Relaxed structures: Cmcm V2B3(010) on Fm-3m Au(111)

5 cells of V2B3(010) on 6 of Au(111), with [001] along [10-1]; the film is strained by +0.0% and −2.1% in the plane and +0.4% along its normal. The learned potential PET-MAD placed the film on the substrate, for up to three pairs of terminations. DFT then relaxed up to 6 Å on each side of the interface, with the rest of the substrate held and the rest of the film rigid, and the same atoms of each slab alone.

The interface (30 Au, 60 B and 40 V atoms), relaxed in r2SCAN+rVV10:
130
Lattice="2.9074 0 0 0 15.107 0 0 0 43.2" pbc="T T F"
Au 0.002 1.676 7.388
Au 1.455 4.194 7.388
Au 0.002 6.712 7.388
Au 1.455 9.229 7.388
Au 0.002 11.747 7.388
Au 1.455 14.265 7.388
Au 1.454 2.514 9.816
Au 0 5.032 9.816
Au 1.454 7.55 9.816
Au 0 10.067 9.816
Au 1.454 12.585 9.816
Au 0 15.103 9.816
Au 1.454 0.839 12.187
Au 0 3.357 12.187
Au 1.454 5.875 12.187
Au 0 8.393 12.187
Au 1.454 10.911 12.187
Au 0 13.428 12.187
Au 0 1.688 14.441
Au 1.454 4.215 14.428
Au 1.455 14.112 14.505
Au 0.001 6.777 14.617
Au 1.456 9.223 14.587
Au 0.002 11.64 14.927
Au 0.001 0.147 16.728
Au 0 4.858 16.767
Au 1.454 2.495 16.879
Au 1.454 7.263 17.228
Au 1.453 10.081 17.244
Au 1.454 12.902 17.27
V 0 2.54 19.2
V 2.907 5.587 19.242
V 0 8.602 19.212
V 2.907 11.562 19.232
V 2.907 14.587 19.237
B 1.453 1.013 19.886
B 1.453 4.058 19.895
B 1.453 7.079 19.906
B 1.453 10.082 19.917
B 1.453 13.094 19.907
B 2.907 1.017 20.785
B 2.907 4.053 20.79
B 2.907 7.082 20.803
B 2.907 10.083 20.817
B 2.907 13.094 20.802
V 1.453 2.534 21.679
V 1.453 5.563 21.695
V 1.453 8.58 21.696
V 1.453 11.592 21.695
V 1.453 14.614 21.693
B 2.907 1.025 22.536
B 2.907 4.043 22.538
B 2.907 7.07 22.545
B 2.907 10.086 22.55
B 2.907 13.105 22.544
B 1.453 1.024 23.414
B 1.453 4.043 23.415
B 1.453 7.068 23.42
B 1.453 10.087 23.421
B 1.453 13.107 23.419
V 2.907 2.534 24.273
V 2.907 5.555 24.273
V 2.907 8.577 24.273
V 2.907 11.598 24.273
V 2.907 14.619 24.273
B 1.453 1.023 25.14
B 1.453 4.044 25.14
B 1.453 7.066 25.14
B 1.453 10.087 25.14
B 1.453 13.109 25.14
B 2.907 1.023 26.086
B 2.907 4.044 26.086
B 2.907 7.066 26.086
B 2.907 10.087 26.086
B 2.907 13.108 26.086
V 1.453 2.534 26.75
V 1.453 5.555 26.75
V 1.453 8.576 26.75
V 1.453 11.598 26.75
V 1.453 14.619 26.75
V 2.907 1.023 28.402
V 2.907 4.044 28.402
V 2.907 7.066 28.402
V 2.907 10.087 28.402
V 2.907 13.109 28.402
B 1.453 2.534 29.065
B 1.453 5.555 29.065
B 1.453 8.576 29.065
B 1.453 11.598 29.065
B 1.453 14.619 29.065
B 2.907 2.534 30.012
B 2.907 5.555 30.012
B 2.907 8.577 30.012
B 2.907 11.598 30.012
B 2.907 14.619 30.012
V 1.453 1.023 30.878
V 1.453 4.045 30.878
V 1.453 7.066 30.878
V 1.453 10.087 30.878
V 1.453 13.109 30.878
B 2.907 2.534 31.738
B 2.907 5.555 31.738
B 2.907 8.577 31.738
B 2.907 11.598 31.738
B 2.907 14.619 31.738
B 1.453 2.533 32.606
B 1.453 5.554 32.606
B 1.453 8.576 32.606
B 1.453 11.597 32.606
B 1.453 14.619 32.606
V 0 1.024 33.426
V 0 4.045 33.426
V 0 7.067 33.426
V 0 10.088 33.426
V 0 13.11 33.426
B 1.454 2.533 34.34
B 1.454 5.554 34.34
B 1.454 8.576 34.34
B 1.454 11.597 34.34
B 1.454 14.619 34.34
B 0.002 2.528 35.317
B 0.002 5.55 35.317
B 0.002 8.571 35.317
B 0.002 11.592 35.317
B 0.002 14.614 35.317
V 1.454 1.021 35.829
V 1.454 4.043 35.829
V 1.454 7.064 35.829
V 1.454 10.085 35.829
V 1.454 13.107 35.829

The strained slab of Cmcm V2B3(010) alone (60 B and 40 V atoms), relaxed in r2SCAN+rVV10:
100
Lattice="2.9074 0 0 0 15.107 0 0 0 30.24" pbc="T T F"
V 2.906 2.535 6.821
V 2.906 5.557 6.821
V 2.906 8.578 6.821
V 2.906 11.6 6.821
V 2.906 14.621 6.821
B 1.453 1.024 7.387
B 1.453 4.046 7.387
B 1.453 7.067 7.387
B 1.453 10.089 7.387
B 1.453 13.11 7.387
B 2.906 1.025 8.332
B 2.906 4.046 8.332
B 2.906 7.067 8.332
B 2.906 10.089 8.332
B 2.906 13.11 8.332
V 1.453 2.535 9.237
V 1.453 5.557 9.237
V 1.453 8.578 9.237
V 1.453 11.6 9.237
V 1.453 14.621 9.237
B 2.906 1.025 10.08
B 2.906 4.046 10.08
B 2.906 7.067 10.08
B 2.906 10.089 10.08
B 2.906 13.11 10.08
B 1.453 1.025 10.955
B 1.453 4.046 10.955
B 1.453 7.067 10.955
B 1.453 10.089 10.955
B 1.453 13.11 10.955
V 2.906 2.535 11.814
V 2.906 5.557 11.814
V 2.906 8.578 11.814
V 2.906 11.6 11.814
V 2.906 14.621 11.814
B 1.453 1.024 12.681
B 1.453 4.046 12.681
B 1.453 7.067 12.681
B 1.453 10.089 12.681
B 1.453 13.11 12.681
B 2.906 1.024 13.628
B 2.906 4.046 13.628
B 2.906 7.067 13.628
B 2.906 10.089 13.628
B 2.906 13.11 13.628
V 1.452 2.535 14.291
V 1.452 5.557 14.291
V 1.452 8.578 14.291
V 1.452 11.6 14.291
V 1.452 14.621 14.291
V 2.906 1.025 15.943
V 2.906 4.046 15.943
V 2.906 7.067 15.943
V 2.906 10.089 15.943
V 2.906 13.11 15.943
B 1.452 2.535 16.606
B 1.452 5.557 16.606
B 1.452 8.578 16.606
B 1.452 11.6 16.606
B 1.452 14.621 16.606
B 2.906 2.535 17.553
B 2.906 5.557 17.553
B 2.906 8.578 17.553
B 2.906 11.6 17.553
B 2.906 14.621 17.553
V 1.453 1.025 18.419
V 1.453 4.046 18.419
V 1.453 7.067 18.419
V 1.453 10.089 18.419
V 1.453 13.11 18.419
B 2.906 2.535 19.279
B 2.906 5.557 19.279
B 2.906 8.578 19.279
B 2.906 11.6 19.279
B 2.906 14.621 19.279
B 1.452 2.535 20.147
B 1.452 5.556 20.147
B 1.452 8.577 20.147
B 1.452 11.599 20.147
B 1.452 14.62 20.147
V 2.907 1.026 20.967
V 2.907 4.047 20.967
V 2.907 7.068 20.967
V 2.907 10.09 20.967
V 2.907 13.111 20.967
B 1.453 2.535 21.881
B 1.453 5.556 21.881
B 1.453 8.577 21.881
B 1.453 11.599 21.881
B 1.453 14.62 21.881
B 0.001 2.53 22.858
B 0.001 5.551 22.858
B 0.001 8.573 22.858
B 0.001 11.594 22.858
B 0.001 14.615 22.858
V 1.454 1.023 23.37
V 1.454 4.044 23.37
V 1.454 7.066 23.37
V 1.454 10.087 23.37
V 1.454 13.108 23.37
